Relaxed point defects in HfTiPd6 (P63/mmc)

Each is one defect in a periodic cell, named by the atoms that it adds and removes. Nearby atoms may have rearranged, and its site needn't be the most stable one. Unless it was free, the lattice is the bulk crystal's, which may come from another functional.

One Pd vacancy (Hf6Pd35Ti6), relaxed in r2SCAN:
47
Lattice="8.3457 4.8184 0 -8.3457 4.8184 0 27.819 0 9.129" pbc="T T T"
Pd -1.391 2.409 0
Hf -8.293 4.818 0
Hf -2.835 4.819 0
Pd -0.016 4.818 0.003
Hf 2.782 4.818 0
Pd -1.391 7.228 0
Pd 1.406 7.257 0.018
Pd 4.155 7.258 0.016
Pd 9.78 5.589 2.248
Pd 12.474 5.591 2.247
Pd 6.96 0.814 2.28
Pd 2.785 3.162 2.263
Ti 5.563 3.216 2.282
Pd 8.347 3.183 2.283
Ti 11.127 3.223 2.262
Pd 1.37 5.623 2.282
Pd 4.194 5.624 2.278
Pd 6.948 5.631 2.277
Pd 5.56 8.004 2.279
Ti 8.347 8.029 2.283
Pd 12.519 2.409 4.565
Pd 15.301 2.411 4.562
Pd 5.566 4.82 4.559
Hf 8.346 4.818 4.565
Pd 11.126 4.816 4.57
Hf 13.906 4.819 4.562
Pd 16.691 4.818 4.565
Hf 19.477 4.818 4.567
Pd 9.74 7.227 4.554
Pd 12.519 7.228 4.565
Pd 15.297 7.228 4.575
Pd 18.081 7.226 4.567
Ti 19.475 1.602 6.847
Pd 15.321 4.014 6.847
Pd 18.077 4.004 6.849
Ti 16.69 6.426 6.846
Pd 19.477 6.451 6.85
Pd 25.036 6.454 6.846
Pd 22.252 1.657 6.866
Pd 20.909 4.046 6.882
Pd 23.603 4.048 6.881
Pd 26.435 4.006 6.852
Ti 22.256 6.413 6.867
Pd 20.843 8.831 6.851
Pd 29.227 2.378 9.113
Pd 33.399 4.819 9.126
Pd 23.631 7.198 9.111
